Relaxed surfaces of Cu4Sn3Sb (P3m1)

Miller indices refer to the conventional cell with roughly a = 4.2 Å, c = 20.1 Å. A slab's termination, or an adsorbate's site, needn't be the most stable one. Unless it was free, the lattice is the bulk crystal's, which may come from another functional.

A (0001) slab (8 Cu, 2 Sb and 6 Sn atoms), relaxed in r2SCAN+rVV10 with the first 8 atoms held:
16
Lattice="4.1586 0 0 -2.0793 3.6015 0 0 0 32.0688" pbc="T T F"
Sn 0 2.401 12.037
Cu 0 0 13.264
Sn 2.079 1.2 14.501
Cu 0 0 15.749
Sn 0 2.401 16.974
Cu 0 0 18.233
Sn 2.079 1.2 19.448
Cu 0 0 20.73
Sb 0 2.401 7.131
Cu 0 0 8.235
Sn 2.079 1.2 9.409
Cu 0 0 10.793
Sn 0 2.401 21.828
Cu 0 0 23.333
Cu 0 2.401 24.352
Sb 2.079 1.2 24.971

A (01-12) slab (32 Cu, 8 Sb and 24 Sn atoms), relaxed in r2SCAN+rVV10 with the first 33 atoms held:
64
Lattice="4.1586 0 0 0 21.3388 0 0 0 29.5263" pbc="T T F"
Cu 2.079 5.904 11.399
Cu 0 16.665 11.366
Sn 2.079 18.25 12.073
Cu 2.079 3.554 12.242
Sn 0 7.331 12.163
Sb 2.079 10.667 12.242
Cu 0 14.296 12.216
Sn 0 20.975 12.372
Cu 2.079 1.216 13.081
Sb 2.079 13.64 13.726
Sn 0 2.774 13.797
Cu 0 9.544 13.92
Cu 2.079 20.215 13.919
Sn 0 16.308 14.045
Sn 2.079 5.508 14.092
Cu 2.079 10.949 14.692
Cu 0 7.12 14.789
Cu 2.079 17.881 14.757
Sn 0 19.466 15.464
Cu 0 4.77 15.632
Sn 2.079 8.547 15.553
Sb 0 11.883 15.632
Cu 2.079 15.512 15.606
Sn 2.079 0.851 15.762
Cu 0 2.431 16.471
Sb 0 14.856 17.117
Sn 2.079 3.99 17.187
Cu 0 0.092 17.31
Cu 2.079 10.759 17.31
Sn 2.079 17.524 17.435
Sn 0 6.724 17.482
Cu 0 12.164 18.082
Cu 0 19.096 18.147
Sn 2.079 3.362 7.49
Cu 0 4.892 8.24
Sb 0 10.479 8.256
Cu 2.079 9.109 8.557
Sn 2.079 6.372 8.681
Cu 0 2.471 8.923
Cu 0 7.91 9.174
Sn 2.079 19.832 9.186
Cu 0 0.05 9.753
Sn 2.079 1.576 10.267
Sb 0 12.326 10.512
Cu 0 19.016 10.591
Sn 2.079 15.164 10.691
Sn 0 4.343 10.796
Cu 2.079 8.285 10.817
Cu 0 9.706 10.933
Cu 2.079 8.321 18.128
Sn 2.079 20.735 18.799
Cu 2.079 6.001 18.934
Sn 0 9.703 18.892
Sn 0 2.185 19.248
Cu 0 16.739 19.178
Sb 2.079 12.618 19.503
Cu 2.079 3.701 19.809
Cu 2.079 18.229 19.863
Sb 2.079 15.486 20.156
Sn 0 5.244 20.383
Cu 2.079 1.342 20.613
Sn 0 18.781 21.269
Cu 2.079 20.333 21.388
Sn 0 0.561 22.04

A (10-12) slab (32 Cu, 8 Sb and 24 Sn atoms), relaxed in r2SCAN+rVV10 with the first 24 atoms held:
64
Lattice="4.1586 0 0 0 21.3388 0 0 0 27.7175" pbc="T T F"
Cu 2.079 1.123 11.369
Cu 0 11.865 11.395
Sb 2.079 10.399 12.144
Sn 0 20.871 12.074
Cu 2.079 3.473 12.211
Cu 0 14.234 12.244
Sn 2.079 18.138 12.369
Sb 0 7.831 12.499
Cu 2.079 5.897 13.081
Cu 0 16.568 13.081
Sn 0 4.09 13.708
Sn 2.079 15.008 13.797
Cu 0 18.907 13.92
Sn 2.079 1.456 14.039
Sn 0 12.256 14.086
Cu 0 6.491 14.569
Cu 2.079 10.649 14.785
Cu 0 21.246 14.759
Sb 0 9.183 15.534
Sn 2.079 19.656 15.464
Cu 0 2.257 15.602
Cu 2.079 13.018 15.634
Sn 0 16.922 15.759
Sb 2.079 6.615 15.889
Sn 2.079 3.88 7.396
Sn 0 14.594 7.487
Cu 0 21.279 7.658
Cu 0 2.393 8.059
Cu 2.079 13.045 8.189
Sb 2.079 8.408 8.547
Sb 0 11.611 8.646
Sn 2.079 0.914 8.72
Cu 0 4.704 8.871
Cu 2.079 15.396 8.926
Sn 0 19.129 8.984
Cu 0 7.08 9.698
Cu 2.079 17.732 9.772
Cu 0 9.516 10.204
Sn 2.079 5.402 10.267
Sn 0 16.179 10.314
Cu 2.079 20.121 10.493
Sn 0 2.674 10.71
Sn 2.079 13.418 10.766
Cu 2.079 7.969 11.055
Cu 2.079 15.385 16.397
Cu 0 4.763 16.561
Sn 2.079 3.008 17.016
Sn 0 13.889 17.121
Cu 2.079 17.705 17.316
Sn 0 0.265 17.496
Sn 2.079 11.071 17.58
Cu 2.079 5.388 18.115
Cu 0 9.461 18.146
Cu 2.079 20.063 18.053
Sb 2.079 8.031 18.587
Sn 0 18.543 18.803
Cu 2.079 1.052 18.885
Cu 0 11.882 18.938
Sn 2.079 15.719 19.082
Cu 2.079 3.376 19.646
Sb 0 4.943 19.656
Cu 0 14.236 19.697
Sn 0 1.881 20.348
Sn 2.079 12.711 20.387

A (10-11) slab (24 Cu, 6 Sb and 18 Sn atoms), relaxed in r2SCAN+rVV10 with the first 24 atoms held:
48
Lattice="4.1586 0 0 2.0793 20.4067 0 0 0 27.6301" pbc="T T F"
Cu 4.159 11.135 11.641
Sn 2.079 17.483 11.56
Sn 2.079 4.488 11.669
Cu 2.079 7 12.119
Cu 4.159 13.613 12.085
Sn 4.159 1.946 12.433
Cu 4.159 16.054 12.523
Sb 2.079 9.814 12.624
Cu 4.159 18.5 12.962
Cu 2.079 0.539 13.4
Sb 4.159 7.341 13.4
Sn 2.079 14.634 13.488
Cu 2.079 2.996 13.841
Sn 4.159 11.968 14.23
Cu 2.079 5.53 14.295
Sn 2.079 19.494 14.36
Sn 4.159 16.848 15.105
Sn 4.159 3.853 15.214
Cu 2.079 10.5 15.186
Cu 2.079 12.977 15.63
Cu 4.159 6.364 15.664
Sn 2.079 1.31 15.978
Cu 2.079 15.418 16.068
Sb 4.159 9.179 16.169
Sn 4.152 13.015 7.449
Sn 4.154 18.049 8.188
Cu 2.072 11.689 8.339
Cu 2.073 14.19 8.651
Sn 2.079 2.516 9.054
Sb 4.152 10.37 9.093
Cu 2.074 16.669 9.05
Cu 2.076 19.095 9.463
Sn 4.152 15.26 9.849
Cu 4.158 1.132 9.911
Cu 4.159 3.557 10.358
Sn 4.157 20.125 10.702
Sn 2.081 12.551 10.783
Cu 4.158 5.937 11.162
Cu 2.079 17.858 16.44
Sn 4.158 14.043 16.847
Cu 2.079 20.274 16.894
Sb 2.08 6.325 17.262
Cu 4.159 2.272 17.414
Cu 4.159 4.819 17.665
Sn 4.158 18.784 17.741
Cu 2.079 3.635 18.133
Sn 2.081 1.169 19.213
Sb 4.159 3.375 19.847

A (10-11) slab (40 Cu, 10 Sb and 30 Sn atoms), relaxed in r2SCAN+rVV10 with the first 24 atoms held:
80
Lattice="4.1586 0 0 2.0793 20.4067 0 0 0 34.7201" pbc="T T F"
Sn 4.159 16.848 15.105
Sn 4.159 3.853 15.214
Cu 2.079 10.5 15.186
Cu 2.079 12.977 15.63
Cu 4.159 6.364 15.664
Sn 2.079 1.31 15.978
Cu 2.079 15.418 16.068
Sb 4.159 9.179 16.169
Cu 2.079 17.864 16.507
Sb 2.079 6.705 16.945
Cu 2.079 20.31 16.945
Sn 4.159 13.999 17.033
Cu 4.159 2.36 17.386
Cu 4.159 4.895 17.84
Sn 2.079 11.333 17.775
Sn 4.159 18.858 17.905
Sn 2.079 16.212 18.65
Cu 4.159 9.864 18.731
Sn 2.079 3.217 18.759
Cu 2.079 5.728 19.209
Cu 4.159 12.341 19.175
Sn 4.159 0.675 19.523
Cu 4.159 14.782 19.613
Sb 2.079 8.543 19.714
Sn 4.158 13.025 7.466
Sn 4.158 18.032 8.234
Cu 2.079 11.686 8.375
Cu 2.08 14.174 8.688
Sn 2.083 2.416 9.025
Sb 4.158 10.375 9.119
Cu 2.08 16.649 9.111
Cu 2.08 19.059 9.53
Sn 4.159 15.233 9.872
Cu 4.161 1.095 9.981
Cu 4.162 3.502 10.326
Sn 4.16 20.097 10.739
Sn 2.083 12.525 10.838
Cu 4.163 5.876 11.212
Sn 2.083 4.42 11.552
Cu 4.161 11.087 11.679
Sn 2.082 17.443 11.658
Cu 2.086 7.026 12.003
Cu 4.162 13.62 12.147
Sn 4.159 1.917 12.519
Cu 4.161 16.022 12.53
Sb 2.08 9.74 12.653
Cu 4.161 18.502 12.979
Cu 2.081 0.504 13.42
Sb 4.165 7.354 13.351
Sn 2.082 14.643 13.536
Cu 2.08 3.012 13.825
Sn 4.159 11.93 14.226
Cu 2.08 5.525 14.294
Sn 2.081 19.479 14.386
Cu 4.159 17.212 20.032
Sn 2.079 13.365 20.505
Cu 4.158 19.696 20.496
Sb 4.159 5.951 20.662
Cu 2.079 1.746 20.916
Sn 4.157 10.668 21.397
Sn 2.079 18.223 21.356
Cu 2.079 4.308 21.541
Cu 2.076 9.183 22.25
Sn 4.159 15.485 22.214
Sn 4.158 2.612 22.306
Cu 2.078 11.692 22.614
Cu 4.159 5.137 23.044
Sb 4.154 7.837 22.958
Sn 2.08 0.006 23.096
Cu 2.08 14.112 23.053
Cu 2.08 16.557 23.449
Sn 4.158 12.709 23.924
Cu 2.081 18.94 23.938
Cu 4.158 0.92 24.487
Sb 2.079 4.927 24.567
Cu 4.158 3.424 24.849
Sn 4.16 17.42 24.812
Cu 2.079 2.235 25.273
Sn 4.154 20.145 26.306
Sb 4.158 1.895 26.975

A (01-11) slab (24 Cu, 6 Sb and 18 Sn atoms), relaxed in r2SCAN+rVV10 with the first 17 atoms held:
48
Lattice="4.1586 0 0 -2.0793 20.4067 0 0 0 25.9054" pbc="T T F"
Cu 0 8.708 11.186
Cu 0 6.174 11.64
Sn 0 20.238 11.558
Sb 2.079 12.78 11.675
Cu 0 3.717 12.081
Cu 2.079 9.966 12.18
Sn 0 15.358 12.433
Cu 0 1.271 12.519
Sn 2.079 7.454 12.63
Cu 2.079 19.232 12.958
Sb 0 10.731 13.263
Cu 2.079 16.791 13.396
Sn 2.079 2.689 13.485
Cu 2.079 14.313 13.84
Sn 0 5.336 14.23
Sn 0 18.236 14.356
Cu 2.079 9.344 14.731
Sn 0.001 4.005 7.298
Cu 2.08 5.448 8.184
Sn 2.078 19.627 8.204
Cu 2.08 8.026 8.447
Cu 2.079 3.055 8.624
Cu 0.001 9.281 8.784
Cu 2.079 0.621 9.049
Sn 0.001 6.692 9.012
Sn 2.078 14.688 9.073
Cu -0.003 18.599 9.477
Sb 2.081 10.399 9.565
Sn -0.001 2.022 9.861
Cu -0.001 16.133 9.899
Cu -0.001 13.702 10.395
Sn 2.078 17.557 10.705
Sn 2.08 4.683 10.755
Cu 2.078 6.794 15.141
Sb 0.002 13.212 15.063
Sn 0 0.465 15.204
Cu 2.08 4.338 15.529
Cu 0 10.675 15.824
Cu 2.078 1.888 15.996
Sn 0 8.088 16.022
Sn 2.079 15.973 16.046
Cu -0.001 19.829 16.454
Sn -0.001 3.316 16.798
Cu -0.001 17.372 16.834
Sb 2.08 11.103 17.223
Cu -0.001 14.851 17.228
Sn 2.077 18.755 17.704
Sb 2.079 13.785 18.26

A (11-25) slab (48 Cu, 12 Sb and 36 Sn atoms), relaxed in r2SCAN+rVV10 with the first 35 atoms held:
96
Lattice="7.203 0 0 3.6015 22.6175 0 0 0 25.2586" pbc="T T F"
Cu 3.601 16.587 10.595
Sn 4.802 12.328 10.732
Sn 2.401 3.476 10.833
Cu 7.203 21.956 11.033
Sn 8.403 17.686 11.164
Cu 7.203 13.429 11.302
Cu 7.203 4.799 11.518
Sb 6.002 9.237 11.474
Sn 1.2 0.418 11.592
Cu 3.601 18.794 11.738
Sn 2.401 14.542 11.878
Cu 2.401 5.742 12.006
Cu 3.601 10.238 11.992
Cu 3.601 1.556 12.181
Sb 4.802 6.241 12.264
Sn 6.002 19.883 12.301
Cu 7.203 15.631 12.442
Sn 8.403 11.372 12.579
Sn 6.002 2.52 12.68
Cu 3.601 21.001 12.88
Sn 4.802 16.73 13.011
Cu 3.601 12.473 13.149
Sb 2.401 8.281 13.32
Cu 3.601 3.843 13.364
Sn 8.403 22.079 13.438
Cu 7.203 17.838 13.585
Sn 6.002 13.586 13.725
Cu 7.203 9.282 13.839
Cu 6.002 4.786 13.853
Cu 7.203 0.6 14.027
Sb 1.2 5.285 14.111
Sn 9.604 18.927 14.148
Cu 3.601 14.675 14.289
Sn 4.802 10.416 14.425
Sn 2.401 1.564 14.526
Sn 2.381 5.546 7.479
Sb 5.349 8.174 7.526
Sn 1.028 2.573 7.704
Sn 8.469 19.628 7.66
Cu 7.216 6.504 7.945
Cu 7.45 15.262 7.945
Sb 5.854 11.009 7.964
Sn 9.652 16.565 8.226
Cu 3.596 20.605 8.188
Sn 6.038 21.468 8.335
Cu 3.539 3.39 8.517
Cu 3.581 12.047 8.495
Cu 7.218 17.542 8.789
Sn 6.016 4.405 8.937
Cu 3.315 7.78 8.898
Sn 8.442 13.111 8.854
Cu 0.191 0.302 9.075
Sn 4.803 18.551 9.231
Cu 2.499 1.217 9.474
Cu 3.562 14.371 9.466
Sn 5.024 1.318 9.593
Sb 2.376 10.061 9.693
Cu 3.743 5.558 9.844
Cu 5.741 7.078 9.952
Sn 5.975 15.463 10.002
Cu 7.185 19.709 10.004
Sb 1.22 7.009 10.148
Cu 7.218 11.154 10.183
Cu 7.242 2.509 10.356
Sn 9.597 20.871 10.445
Cu 7.28 20.075 14.687
Sn 8.405 15.749 14.871
Cu 7.331 2.934 14.976
Cu 7.125 11.559 14.961
Sb 5.872 7.42 15.084
Cu 3.638 16.95 15.319
Cu 9.759 21.273 15.46
Sn 5.09 21.24 15.635
Cu 2.708 3.997 15.687
Cu 3.486 8.348 15.699
Sn 2.14 12.75 15.783
Cu 4.661 12.746 15.785
Cu 7.492 22.308 15.988
Sn 6.009 18.167 16.088
Sn 8.321 9.645 16.327
Cu 6.96 13.736 16.256
Sb 5.396 4.139 16.404
Cu 3.541 19.173 16.514
Sn 6.265 1.064 16.742
Cu 3.851 2.017 16.681
Cu 3.637 10.633 16.773
Sb 2.21 6.343 16.884
Sn 4.734 15.157 16.941
Cu 1.373 2.288 17.023
Cu 7.171 16.062 17.11
Cu 7.172 7.434 17.293
Sn 8.27 20.04 17.311
Sn 6.122 11.52 17.623
Sn 9.503 17.067 17.641
Sn 4.956 8.594 17.95
Sb 2.989 3.892 18.326

A (11-22) slab (48 Cu, 12 Sb and 36 Sn atoms), relaxed in r2SCAN+rVV10 with the first 36 atoms held:
96
Lattice="7.203 0 0 0 20.5123 0 0 0 26.3218" pbc="T T F"
Cu 6.002 8.017 10.923
Sb 1.2 8.568 11.037
Sn 4.802 18.447 10.959
Cu 0 19.669 11.212
Sn 2.401 0.357 11.461
Sb 6.002 10.818 11.503
Cu 0 1.59 11.716
Cu 3.601 11.921 11.732
Sn 4.802 2.779 11.962
Sn 1.2 13.171 11.99
Cu 0 4.034 12.222
Cu 3.601 14.386 12.242
Sn 2.401 5.097 12.442
Sn 6.002 15.613 12.496
Cu 0 6.556 12.744
Cu 3.601 16.814 12.745
Cu 2.401 7.596 12.959
Sn 1.2 18.026 12.995
Sb 4.802 8.146 13.073
Cu 3.601 19.248 13.248
Sb 2.401 10.396 13.539
Sn 6.002 20.448 13.497
Cu 3.601 1.168 13.752
Cu 0 11.5 13.768
Sn 1.2 2.357 13.998
Sn 4.802 12.75 14.027
Cu 3.601 3.613 14.258
Cu 0 13.964 14.278
Sn 6.002 4.676 14.478
Sn 2.401 15.191 14.532
Cu 3.601 6.134 14.78
Cu 0 16.392 14.781
Cu 6.002 7.174 14.996
Sn 4.802 17.604 15.032
Sb 1.2 7.725 15.11
Cu 0 18.826 15.285
Sn 2.5 1.566 7.282
Sb 5.768 11.398 7.806
Cu 7.174 2.401 7.914
Sn 4.782 3.627 7.896
Cu 3.627 12.768 7.956
Sn 1.328 14.067 8.045
Cu 7.192 4.851 8.237
Sn 2.41 5.977 8.375
Sb 5.212 8.624 8.409
Cu 3.705 15.198 8.363
Sn 6.046 16.498 8.43
Cu 3.645 17.612 8.786
Sn 1.174 18.53 8.763
Cu 0.178 7.261 8.942
Cu 2.752 8.502 9.027
Cu 3.381 20.066 9.057
Cu 1.073 0.615 9.285
Sn 5.734 0.635 9.295
Sb 2.422 11.111 9.527
Cu 3.569 2.018 9.746
Cu 0.084 12.304 9.7
Sn 1.238 3.311 9.984
Sn 4.918 13.578 10.054
Cu 3.602 4.469 10.201
Cu 0.021 14.807 10.212
Sn 5.971 5.498 10.435
Sn 2.359 16.026 10.474
Cu 3.631 6.936 10.802
Cu 7.178 17.226 10.788
Sb 5.92 9.957 15.49
Sn 2.382 20.041 15.539
Cu 7.191 0.758 15.827
Cu 3.56 10.988 15.847
Sn 1.245 12.359 15.997
Sn 4.774 2.059 16.143
Sn 2.215 4.494 16.13
Cu 0.021 3.161 16.349
Cu 3.587 13.515 16.3
Sn 5.914 14.755 16.527
Cu 7.169 5.753 16.677
Cu 3.517 15.997 16.715
Sn 1.151 17.294 17.162
Cu 3.574 18.415 17.3
Sb 4.795 6.655 17.355
Cu 2.208 6.78 17.44
Sb 2.127 9.421 17.414
Sn 5.909 19.488 17.549
Cu 7.162 10.735 17.625
Cu 3.524 0.368 17.727
Cu 2.106 2.45 17.81
Sn 4.851 11.946 18.037
Cu 5.744 4.156 18.06
Cu 0.033 13.137 18.177
Cu 3.425 4.689 18.437
Sn 7.041 1.536 18.59
Sn 2.387 14.404 18.565
Cu 7.185 15.538 18.639
Sn 4.812 16.604 18.926
Sb 0.915 4.818 18.963
Sn 4.231 2.343 19.344

A (11-21) slab (40 Cu, 10 Sb and 30 Sn atoms), relaxed in r2SCAN+rVV10 with the first 30 atoms held:
80
Lattice="7.203 0 0 3.6015 20.1937 0 0 0 24.4937" pbc="T T F"
Sn 2.401 5.606 10.344
Cu 7.203 7.087 10.498
Cu 2.401 8.144 10.607
Sb 4.802 8.703 10.665
Sb 2.401 10.988 10.901
Cu 7.203 12.109 11.017
Sn 4.802 13.379 11.149
Cu 7.203 14.613 11.277
Sn 9.604 15.859 11.406
Cu 7.203 17.079 11.532
Sn 4.802 18.31 11.659
Cu 7.203 19.551 11.788
Sn 6.002 0.577 11.914
Cu 3.601 1.829 12.044
Sn 1.2 3.037 12.169
Cu 3.601 4.312 12.301
Sn 6.002 5.392 12.412
Cu 3.601 6.873 12.566
Cu 6.002 7.93 12.675
Sb 8.403 8.489 12.733
Sb 6.002 10.774 12.97
Cu 3.601 11.895 13.086
Sn 8.403 13.165 13.217
Cu 3.601 14.398 13.345
Sn 6.002 15.645 13.474
Cu 3.601 16.865 13.6
Sn 8.403 18.096 13.728
Cu 3.601 19.337 13.856
Sn 2.401 0.362 13.982
Cu 7.203 1.615 14.112
Sn 9.629 16.759 7.091
Sn 4.773 18.746 7.561
Cu 7.138 17.539 7.675
Sn 5.998 1.058 7.825
Cu 7.175 19.994 7.772
Cu 3.618 2.258 8.045
Sn 1.25 3.464 8.072
Sb 8.406 7.99 8.207
Cu 3.693 4.719 8.265
Sn 6.056 6.034 8.349
Cu 3.71 7.179 8.733
Sb 6.057 11.453 8.67
Sn 8.39 13.27 8.924
Cu 3.671 12.354 9.065
Cu 3.356 14.839 9.05
Sn 5.723 15.896 9.185
Cu 8.273 15.923 9.22
Cu 3.548 17.301 9.521
Sn 8.453 18.65 9.636
Cu 3.618 19.781 9.738
Sn 2.34 0.827 9.849
Cu 7.418 9.663 9.937
Cu 7.211 2.057 10.012
Sn 4.879 3.248 10.109
Cu 7.211 4.542 10.231
Sn 4.886 2.821 14.201
Cu 7.208 4.118 14.377
Sn 2.338 5.289 14.387
Cu 7.257 6.719 14.566
Cu 2.308 7.976 14.992
Sb 4.976 8.019 15.135
Sb 2.413 10.598 15.077
Cu 7.208 11.66 15.084
Sn 4.909 13.095 15.247
Cu 7.333 14.216 15.385
Sn 9.613 15.589 15.605
Cu 7.181 16.678 15.566
Sn 4.82 17.907 15.774
Cu 7.21 19.137 15.811
Cu 7.364 9.148 15.936
Sn 6.003 0.134 16.01
Cu 3.667 1.411 16.024
Sn 1.308 2.593 16.195
Cu 3.632 3.894 16.232
Sn 5.957 5.25 16.45
Cu 3.517 6.338 16.477
Cu 3.726 11.614 17.018
Sb 8.295 7.075 17.159
Sn 8.495 12.644 17.244
Sb 6.127 10.818 17.4

A (11-23) slab (48 Cu, 12 Sb and 36 Sn atoms), relaxed in r2SCAN+rVV10 with the first 35 atoms held:
96
Lattice="7.203 0 0 3.6015 21.0327 0 0 0 26.025" pbc="T T F"
Cu 3.601 16.192 10.942
Sb 2.401 9.728 11.112
Cu 3.601 2.907 11.171
Sn 8.403 17.374 11.309
Cu 7.203 10.804 11.446
Sn 6.002 3.943 11.493
Cu 3.601 18.566 11.679
Sn 4.802 12.023 11.824
Cu 3.601 5.366 11.934
Sn 6.002 19.736 12.042
Cu 6.002 6.38 12.249
Cu 7.203 13.207 12.192
Sb 1.2 6.917 12.416
Cu 3.601 20.939 12.416
Sn 9.604 14.404 12.564
Sn 4.802 1.066 12.776
Cu 7.203 15.576 12.928
Sb 6.002 9.111 13.097
Cu 7.203 2.29 13.156
Sn 4.802 16.757 13.295
Cu 3.601 10.187 13.432
Sn 2.401 3.327 13.478
Cu 7.203 17.949 13.665
Sn 8.403 11.406 13.81
Cu 7.203 4.749 13.92
Sn 9.604 19.119 14.028
Cu 2.401 5.763 14.235
Cu 3.601 12.591 14.178
Sb 4.802 6.3 14.402
Cu 7.203 20.322 14.402
Sn 6.002 13.788 14.55
Sn 1.2 0.449 14.762
Cu 3.601 14.959 14.913
Cu 3.601 1.673 15.142
Sb 2.401 8.494 15.083
Sb 2.336 10.885 7.338
Sb 1.789 8.023 7.361
Sn 6.12 5.704 7.547
Sn 8.589 18.627 7.585
Cu 7.296 12.039 7.702
Sn 4.945 13.233 7.939
Cu 3.662 19.803 7.959
Cu 3.568 6.377 8.095
Sn 6.024 21.013 8.102
Cu 7.305 14.392 8.409
Cu 7.214 1.119 8.55
Sn 4.745 2.021 8.62
Sn 9.616 15.662 8.592
Cu 6.941 7.978 8.8
Cu 7.231 16.792 9
Cu 6.952 3.544 9.055
Sb 6.02 10.354 9.165
Sn 4.768 17.871 9.261
Cu 4.614 4.541 9.42
Sn 2.095 4.571 9.368
Cu 3.672 11.391 9.496
Cu 7.127 19.165 9.724
Sn 8.521 12.582 9.919
Cu 2.069 7.368 9.964
Cu 7.188 5.904 10.111
Sb 4.835 7.306 10.121
Sn 9.525 20.365 10.128
Cu 3.651 13.822 10.202
Cu 3.55 0.51 10.497
Sn 5.991 15.031 10.568
Sn 1.201 1.758 10.744
Sn 8.381 16.082 15.319
Cu 7.21 9.518 15.361
Sn 6.004 2.807 15.486
Cu 3.54 17.334 15.584
Cu 3.777 4.187 15.736
Sn 4.849 10.67 15.694
Sn 5.92 18.519 15.955
Cu 7.16 11.924 16.155
Cu 6.183 5.401 16.313
Cu 3.52 19.698 16.338
Sn 9.317 13.312 16.626
Sb 1.489 5.772 16.689
Cu 4.653 13.258 16.679
Sn 8.37 20.911 16.77
Cu 6.934 14.302 17.008
Cu 7.142 1.022 17.09
Sb 5.97 7.95 17.137
Cu 3.592 9.01 17.331
Cu 7.575 3.485 17.523
Sn 4.714 15.785 17.451
Cu 7.174 16.712 17.522
Sn 2.405 1.708 17.561
Sn 8.3 10.022 17.78
Cu 3.482 11.386 17.841
Cu 2.802 4.121 18.013
Sn 9.586 17.826 17.978
Cu 7.222 19.057 18.154
Sb 5.254 4.134 18.378
Sn 6.002 12.104 18.627
Sn 4.837 20.018 18.581

A (01-14) slab (32 Cu, 8 Sb and 24 Sn atoms), relaxed in r2SCAN+rVV10 with the first 27 atoms held:
64
Lattice="4.1586 0 0 0 24.7183 0 0 0 26.0312" pbc="T T F"
Sb 0 8.859 11.087
Sn 2.079 14.778 11.274
Sn 0 20.906 11.311
Sn 2.079 2.306 11.355
Cu 0 16.486 11.527
Cu 0 4.048 11.583
Cu 2.079 22.619 11.559
Sb 0 12.125 11.699
Sn 2.079 18.204 11.772
Sn 0 24.315 11.821
Sn 2.079 5.629 11.926
Cu 0 2.019 13.038
Cu 2.079 8.239 13.009
Cu 0 14.44 12.993
Cu 2.079 20.6 13.008
Cu 0 9.802 13.366
Sb 2.079 10.958 14.014
Sn 0 16.877 14.2
Sn 2.079 23.004 14.238
Sn 0 4.405 14.281
Cu 0 0 14.486
Cu 2.079 6.147 14.51
Cu 2.079 18.584 14.453
Sb 2.079 14.224 14.626
Sn 2.079 1.695 14.747
Sn 0 20.303 14.698
Sn 0 7.728 14.853
Sb 2.079 7.392 7.099
Cu 0 6.121 7.904
Sb 2.079 10.189 8.42
Sn 0 12.845 8.413
Sn 0 0.38 8.452
Cu 0 8.515 8.518
Sn 2.079 18.922 8.473
Cu 2.079 14.511 8.698
Cu 0 20.636 8.738
Cu 2.079 2.091 8.785
Sn 0 3.651 8.822
Sn 0 16.145 8.819
Cu 2.079 5.312 8.95
Sn 2.079 22.262 8.88
Cu 2.079 7.685 9.916
Cu 2.079 12.345 10.079
Cu 0 18.492 10.095
Cu 2.079 24.652 10.101
Cu 0 6.199 10.336
Cu 0 10.496 15.889
Cu 2.079 16.542 15.895
Cu 0 22.678 15.939
Cu 2.079 4.14 15.98
Cu 2.079 12.177 16.251
Sn 0 0.445 17.123
Sn 2.079 6.645 17.149
Sn 2.079 18.903 17.124
Sb 0 15.885 17.291
Cu 0 20.516 17.279
Cu 2.079 2.072 17.361
Cu 0 8.367 17.364
Sb 0 12.962 17.502
Sn 2.079 9.949 17.635
Sn 2.079 22.121 17.607
Sn 0 3.676 17.699
Cu 2.079 24.53 18.401
Cu 0 6.105 18.466
